Relaxed crystal structures

BiFeO3 (Cc), relaxed in HSE06:
{"group": "Cc", "cell": {"a": 10.675, "b": 5.333, "c": 5.349, "beta": 116.07}, "sites": [["Bi", "4a", 0.4829, 0.7677, 0.8795], ["Fe", "4a", 0.2719, 0.262, 0.7304], ["O", "4a", 0.0809, 0.2902, 0.5767], ["O", "4a", 0.3352, 0.999, 0.5476], ["O", "4a", 0.3426, 0.5082, 0.5538]]}

FeSbO3 (Cm), relaxed in r2SCAN+U:
{"group": "Cm", "cell": {"a": 5.453, "b": 5.392, "c": 4.673, "beta": 94.23}, "sites": [["Fe", "2a", 0, 0, 0], ["Sb", "2a", 0.3968, 0, 0.5827], ["O", "2a", 0.0482, 0, 0.3989], ["O", "4b", 0.2677, 0.237, 0.8744]]}

BiFeO3 (Cm), relaxed in r2SCAN+U:
{"group": "Cm", "cell": {"a": 9.532, "b": 7.435, "c": 3.844, "beta": 93.05}, "sites": [["Bi", "2a", 0.4948, 0, 0.0383], ["Bi", "2a", 1.0046, 0, 0.1028], ["Fe", "4b", 0.2862, 0.2468, 0.5007], ["O", "2a", 0.3711, 0, 0.5029], ["O", "2a", 0.8405, 0, 0.4776], ["O", "4b", 0.0929, 0.2232, 0.4548], ["O", "4b", 0.3493, 0.2357, 1.0015]]}
